Relaxed surfaces of Y4ThN4 (R-3m)

Miller indices refer to the conventional cell with roughly a = 3.5 Å, c = 42.6 Å. A slab's termination, or an adsorbate's site, needn't be the most stable one. Unless it was free, the lattice is the bulk crystal's, which may come from another functional.

A (10-14) slab (32 N, 8 Th and 32 Y atoms), relaxed in r2SCAN:
72
Lattice="7.0445 0 0 0 15.1326 0 0 0 27.3724" pbc="T T F"
Th 0 0.384 7.712
Y 1.757 9.634 8.378
Y 5.288 9.634 8.378
N 1.52 1.731 8.524
N 5.524 1.731 8.524
Y 3.522 3.254 9.032
Y 0 3.417 9.149
N 0 10.803 9.16
N 3.522 10.873 9.157
N 1.791 4.955 9.663
N 5.254 4.955 9.663
Y 1.803 12.584 9.713
Y 5.241 12.584 9.713
N 0 14.32 9.77
Y 3.522 6.429 10.038
Y 0 6.473 10.072
N 3.522 14.102 10.306
Th 1.797 0.74 10.724
Th 5.248 0.74 10.724
N 3.522 2.52 11.199
N 0 2.546 11.293
Y 0 10.22 11.386
Y 3.522 10.193 11.387
Y 1.776 4.159 11.929
Y 5.269 4.159 11.929
N 1.748 11.744 11.954
N 5.297 11.744 11.954
N 0 5.895 12.426
N 3.522 5.866 12.453
Y 0 13.416 12.574
Y 3.522 13.403 12.582
Y 1.765 7.317 13.078
Y 5.28 7.317 13.078
N 1.769 15.043 13.142
N 5.276 15.043 13.142
Th 3.522 1.627 13.709
Th 0 1.652 13.663
N 1.753 3.369 14.23
N 5.291 3.369 14.23
Y 1.757 11.095 14.294
Y 5.287 11.095 14.294
Y 0 5.009 14.791
Y 3.522 4.996 14.798
N 0 12.545 14.92
N 3.522 12.517 14.947
N 1.775 6.668 15.418
N 5.27 6.668 15.418
Y 1.746 14.253 15.444
Y 5.298 14.253 15.444
Y 0 8.219 15.985
Y 3.522 8.192 15.987
N 3.522 0.733 16.08
N 0 0.759 16.173
Th 1.725 2.539 16.649
Th 5.319 2.539 16.649
N 0 4.31 17.066
Y 3.522 11.939 17.3
Y 0 11.983 17.334
N 3.522 4.092 17.602
Y 1.719 5.828 17.66
Y 5.325 5.828 17.66
N 1.731 13.457 17.71
N 5.313 13.457 17.71
N 0 7.539 18.216
N 3.522 7.609 18.213
Y 3.522 14.994 18.223
Y 0 0.025 18.34
N 2.002 1.549 18.848
N 5.042 1.549 18.848
Y 1.766 8.778 18.994
Y 5.279 8.778 18.994
Th 3.522 2.895 19.66

A (0 1 -1 35) slab (36 N, 9 Th and 36 Y atoms), relaxed in r2SCAN with the first 34 atoms held:
81
Lattice="3.5222 0 0 1.7611 38.4567 0 0 0 28.1371" pbc="T T F"
N 3.522 11.637 11.929
N 1.761 19.317 11.9
Y 1.761 21.651 12.234
Th 1.761 6.344 12.419
Y 3.522 14.029 12.403
Y 1.761 37.116 12.435
Y 3.522 29.494 12.603
N 3.522 1.051 12.909
N 3.522 31.828 12.938
N 1.761 8.815 13.085
N 3.522 16.494 13.056
Y 3.522 18.829 13.39
Th 3.522 3.522 13.575
Y 1.761 11.207 13.559
Y 3.522 34.293 13.591
Y 1.761 26.671 13.76
N 1.761 29.006 14.094
N 3.522 36.685 14.065
N 3.522 5.992 14.241
N 1.761 13.672 14.212
Y 1.761 16.006 14.546
Th 1.761 0.699 14.731
Y 3.522 8.384 14.715
Y 1.761 31.471 14.747
Y 3.522 23.849 14.916
N 3.522 26.183 15.25
N 1.761 33.863 15.221
N 1.761 3.169 15.397
N 3.522 10.849 15.368
Y 3.522 13.183 15.703
Y 1.761 5.561 15.872
Y 3.522 28.648 15.903
Th 1.761 36.333 15.887
Y 1.761 21.026 16.072
Y 3.523 10.06 7.905
Y 1.761 2.533 8.03
N 3.523 12.135 8.562
N 1.761 4.577 8.692
Y 1.761 6.848 8.905
Th 3.522 15.242 8.961
Y 1.761 38.014 9.095
N 3.523 1.886 9.447
N 1.761 9.598 9.381
N 3.522 17.241 9.838
Th 1.761 12.121 10.049
Y 3.523 19.618 10.123
Y 3.522 4.286 10.162
Y 3.522 35.154 10.274
N 3.522 6.719 10.492
N 1.761 14.581 10.611
N 3.522 37.511 10.593
Y 3.523 24.079 10.711
N 3.522 21.933 10.894
Th 3.522 9.151 11.238
Y 1.761 1.467 11.28
Y 1.761 16.909 11.326
Y 1.76 32.331 11.432
N 1.761 34.676 11.783
N 1.761 3.855 11.871
N 1.761 23.652 16.19
N 3.522 0.374 16.438
N 1.761 8.016 16.52
N 3.522 30.955 16.54
N 3.522 19.997 16.773
Y 1.761 10.349 16.874
Y 1.761 25.863 16.947
Y 3.522 2.774 17.025
Y 3.524 17.97 17.049
Th 3.522 33.426 17.168
N 1.761 28.289 17.298
N 3.522 5.181 17.696
N 3.522 35.968 17.892
Y 3.522 7.527 18.033
Y 3.522 38.44 18.122
Th 1.761 30.396 18.259
N 1.761 32.66 18.415
N 1.761 2.346 18.852
Y 1.761 4.68 19.215
Y 1.761 35.949 19.41
N 1.761 38.12 19.619
Y 3.522 1.73 20.277

A (21-31) slab (36 N, 9 Th and 36 Y atoms), relaxed in r2SCAN:
81
Lattice="9.319 0 0 1.9969 14.5809 0 0 0 25.7613" pbc="T T F"
Y 9.54 9.304 7.944
Y 7.329 3.285 8.038
Th 0.041 0.278 8.1
N 9.652 13.486 8.259
Y 1.657 5.648 8.499
N 9.119 4.543 8.6
N 2 10.29 8.655
Y 4.017 11.737 8.831
N 1.874 1.541 8.913
Y 3.801 2.86 9.047
Y 6.199 9.073 9.101
Th 7.879 14.446 9.125
N 5.899 13.105 9.315
N 6.08 4.414 9.512
N 8.148 10.083 9.523
N 8.019 1.61 9.597
Y 10.056 11.845 9.816
Y 7.888 5.834 9.897
N 2.723 13.177 10.101
Y 0.599 3.017 10.218
Y 2.711 9.008 10.286
N 2.616 4.457 10.365
N 4.74 10.276 10.499
Th 2.643 0.067 10.589
Y 4.607 5.686 10.716
N 4.618 1.602 10.847
Y 6.707 11.765 11.022
Y 6.578 3.001 11.314
N 8.614 13.228 11.252
Y 8.733 9.054 11.509
Th 8.634 0.132 11.688
N 8.595 4.546 11.784
N 10.706 10.295 11.865
Y 1.305 5.756 12.019
N 1.288 1.635 12.15
Y 3.357 11.779 12.204
Y 3.291 3.003 12.468
Y 5.402 9.033 12.492
N 5.367 13.158 12.558
N 5.266 4.515 12.791
Th 5.325 0.122 12.881
N 7.381 10.309 12.971
N 7.281 1.666 13.204
Y 7.246 5.791 13.269
Y 9.356 11.821 13.294
Y 9.29 3.045 13.557
N 2.04 13.189 13.611
Y 2.023 9.068 13.742
N 1.941 4.529 13.897
N 4.052 10.278 13.977
Th 2.016 0.111 14.073
Y 3.914 5.77 14.252
Y 6.069 11.823 14.448
N 4.033 1.596 14.509
Y 5.94 3.059 14.739
N 8.03 13.222 14.915
Y 8.04 9.138 15.046
Th 8.007 0.176 15.172
N 7.907 4.548 15.263
N 10.031 10.367 15.396
Y 9.937 5.816 15.476
Y 2.729 11.807 15.543
N 0.605 1.647 15.661
Y 2.591 2.979 15.945
Y 4.759 8.99 15.864
N 4.499 4.741 16.239
N 6.568 10.41 16.249
N 4.628 13.214 16.164
N 6.748 1.719 16.446
Th 4.768 0.378 16.637
Y 6.448 5.751 16.66
Y 8.846 11.964 16.714
N 10.773 13.283 16.849
Y 8.63 3.087 16.93
N 1.328 4.534 17.106
N 3.528 10.281 17.162
Y 1.671 9.176 17.262
N 2.995 1.338 17.502
Y 5.318 11.539 17.724
Th 3.287 14.546 17.661
Y 3.107 5.52 17.817

A (12-35) slab (36 N, 9 Th and 36 Y atoms), relaxed in r2SCAN:
81
Lattice="9.319 0 0 -0.6656 14.7019 0 0 0 25.9321" pbc="T T F"
N 0.309 13.243 8.201
Th 2.115 14.506 8.248
N 6.147 4.443 8.45
Y 7.984 5.337 8.395
Y 6.293 8.86 8.432
Y 4.277 11.615 8.5
Y 0.891 2.8 8.584
Th 7.91 14.151 9.233
N 4.508 1.046 9.258
N 7.966 9.892 9.29
N 5.954 12.821 9.251
N 2.495 4.032 9.392
Y 4.433 5.253 9.404
Y 0.565 11.357 9.393
Y 6.388 2.505 9.461
Y 2.814 8.651 9.475
N 1.371 1.002 9.984
N 4.745 9.843 10.044
N 2.737 12.733 9.971
N 8.746 3.931 10.093
Y 8.747 8.43 10.726
Th 4.669 14.147 10.739
Y 3.292 2.346 10.791
Y 1.29 5.151 10.819
Y 6.71 11.181 10.767
N 8.657 12.591 11.126
N 7.337 0.837 11.195
N 1.422 9.624 11.15
N 5.253 3.701 11.332
Y 7.228 4.902 11.728
Th 1.332 13.962 11.749
Y -0.078 2.171 11.778
Y 5.366 8.266 11.785
Y 3.354 11.042 11.778
N 3.964 0.707 12.502
N 1.956 3.615 12.529
N 7.367 9.429 12.473
N 5.369 12.341 12.49
Y 2.035 8.142 12.915
Y 0.046 10.878 12.933
Y 5.944 2.016 12.999
Y 3.955 4.752 13.017
Th 7.322 13.798 12.966
N 0.622 0.553 13.442
N 4.034 9.278 13.403
N 2.027 12.187 13.43
N 7.943 3.465 13.459
Y 0.624 4.627 14.147
Y 2.637 1.852 14.155
Y 8.082 7.992 14.204
Y 6.068 10.723 14.154
Th 3.994 13.634 14.183
N 0.737 9.193 14.6
N 7.973 12.057 14.737
N 6.652 0.302 14.806
N 4.569 3.27 14.782
Y 4.701 7.742 15.114
Y 2.699 10.548 15.141
Y 8.599 1.712 15.165
Y 6.563 4.463 15.206
Th 0.656 13.449 15.194
N 6.564 8.962 15.839
N 1.246 3.051 15.889
N 4.62 11.891 15.948
N 3.253 0.161 15.961
Y 5.426 1.537 16.539
Y 3.177 4.243 16.457
Y 1.558 7.641 16.528
N 3.495 8.861 16.54
Y -0.397 10.388 16.472
N 7.343 3.001 16.642
N 0.037 0.073 16.681
N 1.483 11.847 16.675
Th 6.734 13.445 16.699
Y 5.099 10.094 17.349
Y 1.714 1.278 17.432
Y 9.016 4.034 17.5
Y 7.325 7.557 17.537
N -0.156 8.45 17.482
Th 3.21 13.09 17.684
N 5.016 14.352 17.731

A (1 1 -2 30) slab (40 N, 10 Th and 40 Y atoms), relaxed in r2SCAN:
90
Lattice="6.1007 0 0 2.0336 22.8606 0 0 0 26.0334" pbc="T T F"
Y 6.589 21.902 7.668
Th 4.174 13.45 7.945
Y 2.028 4.313 8.123
Y 6.36 8.418 8.051
Y 2.346 17.722 8.15
N 1.185 6.369 8.205
N 5.122 11.272 8.202
N 7.527 20.062 8.228
N 3.316 15.572 8.262
Th 7.12 11.874 9.029
Y 3.344 20.777 9.036
N 1.899 9.444 9.128
Y 4.98 2.809 9.238
N 3.914 4.847 9.201
N 6.003 14.079 9.182
Y 3.026 7.15 9.281
Y 5.136 16.359 9.322
N 4.069 18.58 9.32
N 5.151 8.127 9.954
Y 6.205 19.445 10.009
N 0.952 3.547 10.07
Th 4.059 10.44 10.097
N 3.12 12.823 10.053
N 7.249 17.303 10.103
Y 6.048 5.849 10.197
Y 2.066 15.043 10.209
Y 1.983 1.418 10.272
N 6.176 11.435 11.232
N 4.022 2.2 11.285
N 2.037 6.73 11.307
Y 3.104 18.102 11.341
Y 5.048 0.069 11.423
Y 3.026 4.492 11.387
Th 1.025 9.092 11.376
Y 5.129 13.666 11.383
N 4.175 15.949 11.401
N 0.984 0.895 12.434
N 5.085 5.363 12.372
Y 6.2 16.756 12.415
Y 6.08 3.147 12.483
Th 4.084 7.758 12.488
N 3.079 10.099 12.488
Y 2.076 12.319 12.455
N 7.162 14.568 12.484
Y 4.029 21.607 12.583
N 2.004 4.01 13.545
Th 1 6.352 13.546
Y 5.105 10.963 13.55
Y 3.089 15.363 13.45
N 6.056 22.402 13.549
Y 3.008 1.79 13.579
N 4.1 13.215 13.6
Y 7.019 20.214 13.618
N 6.1 8.747 13.662
Y 2.058 9.617 14.646
Y 6.136 14.041 14.611
N 2.943 21.022 14.632
Y 6.055 0.443 14.651
Th 4.059 5.018 14.658
N 3.047 7.38 14.726
N 1.062 11.91 14.748
Y 4.013 18.868 14.693
N 5.009 2.674 14.802
Y 5.136 8.261 15.836
Y 3.101 12.691 15.761
Y 5.052 21.927 15.824
Th 1.024 3.67 15.937
N 5.969 19.667 15.93
N 1.963 1.287 15.981
N 4.132 10.563 15.963
Y 7.013 17.526 16.024
N 6.034 5.983 16.079
N 3.048 18.39 16.714
Y 1.982 20.611 16.711
Y 2.058 6.96 16.753
N 1.17 9.262 16.832
Y 6.205 11.301 16.795
N 5.182 0.031 16.851
N 3.184 4.666 16.905
Th 4.065 2.236 17.004
Y 3.774 16.193 16.997
N 6.062 2.837 17.831
N 3.899 7.741 17.828
N 5.691 16.908 17.806
N 3.802 21.398 17.771
Y 3.056 9.797 17.911
Y 4.771 19.248 17.883
Y 4.825 5.692 17.982
Th 0.91 0.659 18.088
Y 6.63 15.068 18.365

A (10-11) slab (32 N, 8 Th and 32 Y atoms), relaxed in r2SCAN with the first 28 atoms held:
72
Lattice="7.0445 0 0 -1.7611 14.6112 0 0 0 27.7918" pbc="T T F"
N 1.761 4.638 11.76
N 5.283 4.638 11.76
Th 1.761 0.212 12.069
Th 5.283 0.212 12.069
N 0 10.397 12.378
N 3.522 10.397 12.378
Y 0 5.9 12.691
Y 3.522 5.9 12.691
N 0 1.832 12.975
N 3.522 1.832 12.975
Y 1.761 12.003 13.285
Y 5.283 12.003 13.285
Y 1.761 3.245 13.896
Y 5.283 3.245 13.896
N 0 13.416 14.206
N 3.522 13.416 14.206
Y 0 9.348 14.489
Y 3.522 9.348 14.489
N 0 4.851 14.803
N 3.522 4.851 14.803
Th 0 0.425 15.112
Th 3.522 0.425 15.112
N 1.761 10.61 15.421
N 5.283 10.61 15.421
Y 1.761 6.112 15.734
Y 5.283 6.112 15.734
N 1.761 2.044 16.018
N 5.283 2.044 16.018
Y 1.762 3.254 8.006
Y -0.007 9.087 8.4
Y 3.529 9.094 8.391
N 3.524 13.303 8.496
N -0.002 13.368 8.567
Th 3.543 0.029 8.749
Th 7.023 0.034 8.746
N 0.206 4.454 8.98
N 3.318 4.454 8.98
Y 5.284 5.538 9.275
N 1.761 10.076 9.381
N 5.282 10.087 9.396
Y 1.762 5.877 9.723
N 1.761 1.687 9.843
N 5.284 1.431 10.084
Y -0.005 11.878 10.181
Y 3.526 11.868 10.174
Y -0.022 3.067 10.838
Y 3.545 3.067 10.837
N 1.75 13.263 11.129
N 5.294 13.264 11.131
Y 5.283 9.108 11.45
Y 1.761 9.156 11.474
Y -0.001 12.225 16.302
Y 3.522 12.182 16.283
Y 0 3.478 16.892
Y 3.522 3.479 16.893
N 1.731 13.644 17.331
N 5.312 13.64 17.33
Y 5.283 9.513 17.549
Y 1.761 9.525 17.557
N 1.762 5.146 17.784
N 5.284 4.921 17.906
Th 5.284 0.591 18.125
N 0.002 10.942 18.325
N 3.52 10.932 18.315
Th 1.761 0.943 18.44
Y 0.009 6.242 18.757
Y 3.512 6.245 18.757
N -0.179 2.177 18.876
N 3.702 2.176 18.876
Y 1.745 12.281 19.165
Y 5.298 12.276 19.163
Y 5.283 3.443 19.798

A (10-14) slab (16 N, 4 Th and 16 Y atoms), relaxed in r2SCAN:
36
Lattice="3.5222 0 0 0 15.1326 0 0 0 29.2426" pbc="T T F"
Y 0 8.337 8.731
N 1.761 9.697 9.128
Y 0 11.396 9.645
N 1.761 13.066 9.963
Th 0 14.741 10.252
N 1.761 1.256 10.801
Y 0 2.973 11.284
Y 1.761 9.24 11.528
N 1.761 4.583 11.735
N 0 10.823 11.904
Y 0 6.084 11.991
Y 1.761 12.465 12.343
N 0 14.145 12.572
Th 1.761 0.697 13.219
N 0 2.443 13.519
Y 1.761 4.042 14.066
Y 0 10.376 14.346
N 0 5.723 14.484
N 1.761 11.869 14.758
Y 1.761 7.216 14.897
Y 0 13.55 15.177
N 1.761 0.016 15.724
Th 0 1.762 16.023
N 1.761 3.447 16.671
Y 0 5.127 16.899
N 1.761 6.769 17.338
Y 1.761 11.508 17.252
N 0 13.009 17.508
Y 0 8.352 17.714
Y 1.761 14.619 17.959
N 0 1.204 18.441
Th 1.761 2.852 18.99
N 0 4.526 19.28
Y 1.761 6.196 19.597
N 0 7.896 20.115
Y 1.761 9.255 20.512

A (11-26) slab (48 N, 12 Th and 48 Y atoms), relaxed in r2SCAN:
108
Lattice="12.2014 0 0 2.0336 14.9953 0 0 0 25.8911" pbc="T T F"
Th 2.265 14.651 7.674
N 2.012 0.907 8.205
N 8.385 1.182 8.3
Y 3.993 2.504 8.347
Y 10.107 2.527 8.276
Y 1.574 5.111 8.493
Y 7.637 5.069 8.497
Y 9.668 8.689 8.641
Y 3.536 8.782 8.637
N 5.866 3.86 8.725
N 12.043 3.914 8.771
Y 13.183 11.306 9.1
Th 10.928 14.271 9.146
N 11.403 9.837 9.158
N 5.296 9.864 9.177
Y 7.25 11.263 9.191
N 2.953 13.154 9.165
N 11.24 0.733 9.406
N 9.102 12.744 9.508
Th 5.128 14.39 9.549
N 4.866 0.971 9.748
Y 6.996 2.121 9.801
Y 0.91 2.213 9.927
N 2.876 3.729 9.999
N 8.975 3.75 9.998
Y 4.856 4.982 10.362
Y 10.953 4.984 10.36
Y 6.329 8.339 10.415
Y 12.467 8.346 10.419
N 8.334 9.601 10.4
N 2.242 9.679 10.393
Y 4.206 11.143 10.809
Y 10.272 11.124 10.775
N 6.216 12.416 10.911
N 12.263 12.473 10.866
Th 1.985 14.009 11.199
Th 8.106 13.993 11.192
N 2.011 0.527 11.393
N 8.071 0.484 11.359
Y 3.975 1.944 11.737
Y 10.062 1.892 11.676
N 12.043 3.407 11.923
N 5.951 3.462 11.963
Y 7.938 4.638 11.992
Y 1.828 4.68 12.032
Y 9.352 8.095 12.065
Y 3.252 8.152 12.075
N 11.353 9.304 12.348
N 5.222 9.392 12.377
Y 7.198 10.859 12.594
Y 13.325 10.869 12.555
N 3.118 12.211 12.738
N 9.21 12.192 12.697
Th 11.185 13.745 12.895
Th 5.083 13.763 12.996
N 5.025 0.321 13.194
N 11.117 0.302 13.153
Y 0.91 1.645 13.336
Y 7.037 1.654 13.297
N 9.013 3.121 13.514
N 2.882 3.209 13.543
Y 4.883 4.418 13.826
Y 10.983 4.362 13.816
Y 12.407 7.834 13.859
Y 6.297 7.875 13.899
N 8.284 9.052 13.928
N 2.192 9.107 13.969
Y 4.173 10.622 14.215
Y 10.26 10.57 14.154
N 6.164 12.029 14.532
N 12.224 11.986 14.498
Th 2.082 13.5 14.692
Th 8.162 13.516 14.699
N 1.972 0.04 15.025
N 8.019 0.098 14.98
Y 3.963 1.389 15.116
Y 10.029 1.37 15.082
N 11.993 2.834 15.498
N 5.901 2.912 15.491
Y 1.768 4.167 15.473
Y 7.906 4.174 15.476
Y 3.282 7.53 15.531
Y 9.379 7.532 15.529
N 5.26 8.763 15.893
N 11.359 8.784 15.892
Y 13.325 10.301 15.964
Y 7.239 10.393 16.09
N 9.369 11.542 16.143
Th 11.141 13.119 16.342
N 7.167 14.765 16.383
N 2.995 11.78 16.485
Y 6.985 1.25 16.7
N 8.939 2.649 16.714
N 2.832 2.676 16.733
Th 5.34 13.238 16.745
N 13.316 14.355 16.726
Y 1.051 1.207 16.791
N 2.192 8.599 17.12
Y 4.567 3.824 17.25
N 8.369 8.653 17.166
Y 10.699 3.731 17.255
Y 6.598 7.444 17.395
Y 12.661 7.402 17.398
Y 10.242 10.009 17.544
Y 4.128 9.987 17.615
N 5.85 11.332 17.591
N 12.223 11.607 17.686
Th 1.802 12.858 18.217

A (12-38) slab (40 N, 10 Th and 40 Y atoms), relaxed in r2SCAN with the first 36 atoms held:
90
Lattice="9.319 0 0 2.6626 14.8965 0 0 0 27.1658" pbc="T T F"
N 3.994 0.25 11.459
Y 5.325 7.801 11.481
N 1.997 3.152 11.678
Y 3.328 10.554 11.669
Th 10.65 13.469 11.891
Y 5.991 1.487 12.113
N 7.322 8.89 12.103
Y 3.994 4.24 12.301
N 5.325 11.791 12.322
N 0.666 0.012 12.587
Y 1.997 7.563 12.609
N 7.988 2.914 12.806
Y 9.319 10.316 12.797
Th 7.322 13.231 13.019
Y 2.663 1.249 13.241
N 3.994 8.652 13.231
Y 9.985 4.003 13.429
N 11.316 11.553 13.451
Y 7.988 7.325 13.737
N 9.319 14.671 13.715
N 4.659 2.676 13.935
Y 5.991 10.078 13.925
Th 3.994 12.993 14.147
Y 8.653 1.011 14.369
N 9.985 8.414 14.359
Y 6.656 3.765 14.557
N 7.988 11.315 14.579
N 5.991 14.433 14.843
Y 4.659 7.087 14.865
N 1.331 2.438 15.063
Y 2.663 9.84 15.053
Th 9.985 12.755 15.275
Y 5.325 0.774 15.497
N 6.656 8.176 15.487
Y 3.328 3.527 15.685
N 4.659 11.077 15.707
Y 6.253 8.578 8.185
N 9.604 13.018 8.241
Y 4.251 11.335 8.424
Th 11.419 14.281 8.413
N 2.851 3.99 8.807
Y 6.838 2.357 8.938
Y 4.647 4.979 8.915
N 7.964 9.566 9.031
Y 2.771 8.296 9.249
N 5.948 12.509 9.202
Y 9.878 11.048 9.28
Th 7.909 13.845 9.335
N 1.198 0.56 9.443
Y 3.131 2.045 9.773
N 8.487 3.525 9.758
Y 1.143 4.709 9.836
N 4.735 9.479 9.795
N 2.739 12.41 9.919
N 7.402 0.454 10.176
Y 8.731 8.039 10.392
N 5.436 3.377 10.529
Y 6.702 10.772 10.606
Th 4.688 13.754 10.792
N 10.712 9.201 10.928
Y 9.319 1.762 11.035
N 8.661 12.146 11.096
Y 7.309 4.559 11.276
Y 1.344 6.768 15.89
Y 8.653 9.565 16.131
N 2.655 14.078 16.069
N 7.26 2.127 16.238
Th 6.627 12.469 16.374
Y 1.951 0.555 16.56
N 3.218 7.95 16.637
Y 9.242 3.288 16.774
N 10.571 10.873 16.99
N 8.576 13.814 17.247
Y 7.51 6.618 17.33
N 3.919 1.848 17.371
N 9.485 7.803 17.408
Y 5.523 9.282 17.393
N 7.455 10.767 17.723
Th 3.407 12.379 17.831
Y 8.094 0.279 17.886
Y 5.882 3.031 17.917
N 5.368 13.715 17.964
N 0.689 1.761 18.135
Y 1.815 8.97 18.228
Y 4.006 6.348 18.251
N 5.803 7.338 18.359
Y 7.065 14.889 18.742
Th 9.216 11.942 18.752
N 11.031 13.206 18.925
Y 2.4 2.749 18.981

A (21-31) slab (36 N, 9 Th and 36 Y atoms), relaxed in r2SCAN with the first 35 atoms held:
81
Lattice="9.319 0 0 1.9969 14.5809 0 0 0 27.6167" pbc="T T F"
N 10.65 10.237 11.62
Y 1.331 5.73 11.739
N 1.331 1.653 11.847
Y 3.328 11.785 11.964
Y 3.328 3.009 12.195
N 5.325 13.14 12.313
Y 5.325 9.063 12.42
N 5.325 4.557 12.539
Th 5.325 0.122 12.656
N 7.322 10.267 12.773
Y 7.322 5.76 12.892
N 7.322 1.684 12.999
Y 9.319 11.815 13.116
Y 9.319 3.039 13.348
N 1.997 13.171 13.465
Y 1.997 9.094 13.573
N 1.997 4.587 13.691
Th 1.997 0.152 13.808
N 3.994 10.298 13.925
Y 3.994 5.791 14.044
N 3.994 1.714 14.152
Y 5.991 11.846 14.269
Y 5.991 3.069 14.5
N 7.988 13.201 14.618
Y 7.988 9.124 14.725
N 7.988 4.618 14.844
Th 7.988 0.182 14.961
N 9.985 10.328 15.078
Y 9.985 5.821 15.197
N 0.666 1.744 15.304
Y 2.663 11.876 15.421
Y 2.663 3.1 15.653
N 4.659 13.231 15.77
Y 4.659 9.155 15.878
N 4.659 4.648 15.996
Y 9.531 9.311 7.804
N 1.995 10.297 8.463
Y 3.937 11.676 8.619
Th 5.973 0.143 9.132
Y 6.171 8.935 9.097
N 5.991 13.288 9.099
N 8.141 10.046 9.371
N 7.818 1.489 9.789
Y 10.095 11.665 9.83
N 2.791 12.979 10.013
Y 0.6 3.069 10.098
Y 2.723 8.94 10.103
N 4.743 10.264 10.294
Th 4.656 14.568 10.335
Y 4.409 5.551 10.433
N 2.541 4.394 10.493
N 4.798 1.331 10.652
Y 6.713 11.762 10.748
N 8.62 13.277 10.927
Y 6.714 2.953 11.14
Y 8.687 8.989 11.342
Th 8.701 0.079 11.437
N 8.716 4.337 11.497
N 6.593 10.548 16.12
Th 4.612 0.225 16.18
Y 6.623 5.896 16.275
Y 8.595 11.932 16.477
N 6.689 1.608 16.69
Y 8.597 3.123 16.868
N 10.512 13.553 16.965
N 3.45 10.491 17.123
Y 1.582 9.333 17.184
Th 1.335 0.317 17.282
N 1.248 4.62 17.323
Y 3.268 5.945 17.514
Y 5.391 11.816 17.519
N 3.2 1.906 17.604
Y 5.215 3.219 17.787
N 7.491 13.396 17.828
N 7.169 4.839 18.245
Th 7.34 0.161 18.485
N 9.319 1.596 18.518
Y 9.139 5.95 18.52
Y 2.053 3.209 18.998
N 3.995 4.588 19.154
Y 5.779 5.573 19.812

A (12-32) slab (36 N, 9 Th and 36 Y atoms), relaxed in r2SCAN:
81
Lattice="9.319 0 0 -3.9938 14.5961 0 0 0 26.666" pbc="T T F"
N 0.117 4.712 8.438
Y 1.926 5.652 8.351
Th 6.096 0.071 8.574
N 0.305 13.391 8.625
Y 4.186 3.089 8.682
Y 4.26 11.809 9.035
Y 6.296 9.086 9.108
N 5.798 4.353 9.42
Y 7.717 5.545 9.378
N 7.823 1.373 9.494
Y 0.377 2.842 9.575
Th -1.413 14.375 9.585
N -3.372 13.048 9.704
N -1.341 10.126 9.948
Y 0.566 11.591 9.937
N 2.726 4.327 10.089
N 4.675 1.385 10.216
Y 2.835 8.898 10.257
N 2.734 13.001 10.431
Y 4.59 5.603 10.744
N 4.761 10.125 10.698
Y 6.592 2.774 10.936
Th 4.663 14.483 11.092
Y -2.598 11.524 11.324
N 1.335 1.31 11.44
N -0.767 4.172 11.362
Y -0.57 8.75 11.474
Y 1.211 5.389 11.646
N -0.659 12.948 11.586
N 1.424 9.97 11.843
Y 3.236 2.672 11.914
Th 1.328 14.363 12.108
Y 3.363 11.46 12.355
N 5.264 4.181 12.561
Y 5.407 8.721 12.568
N 7.286 1.277 12.757
Y 7.264 5.365 12.983
N 5.376 12.796 12.965
Y -0.059 2.623 13.151
N -1.933 9.894 13.154
Th -1.997 14.292 13.333
N 1.933 4.095 13.512
Y 0.059 11.366 13.515
N 3.943 1.193 13.701
Y 2.055 8.624 13.683
N 2.033 12.712 13.909
Y 3.912 5.268 14.098
N 4.055 9.808 14.105
Y 5.956 2.529 14.311
Th 3.997 14.222 14.558
N 7.895 4.019 14.823
Y 6.083 11.317 14.752
Y -1.211 8.6 15.02
N 0.659 1.041 15.08
Y 0.57 5.239 15.192
N -1.335 12.679 15.226
Y 2.598 2.465 15.342
N 0.767 9.817 15.304
Th 0.663 14.102 15.574
Y 2.727 11.215 15.73
Y 4.729 8.385 15.922
N 4.558 3.864 15.968
N 6.585 0.988 16.235
Y 6.484 5.091 16.409
N 4.644 12.604 16.449
N 6.593 9.662 16.576
Y -0.566 2.398 16.729
N 1.341 3.863 16.718
N 3.372 0.941 16.962
Y -0.377 11.147 17.091
Th -2.581 14.21 17.081
N 3.521 9.635 17.246
N 1.496 12.616 17.172
Y 1.602 8.444 17.288
Y 5.059 2.18 17.631
Y 3.023 4.903 17.558
N 9.014 0.598 18.041
Y 5.133 10.9 17.984
Th 3.223 13.918 18.092
N -0.117 9.277 18.228
Y -1.926 8.337 18.315
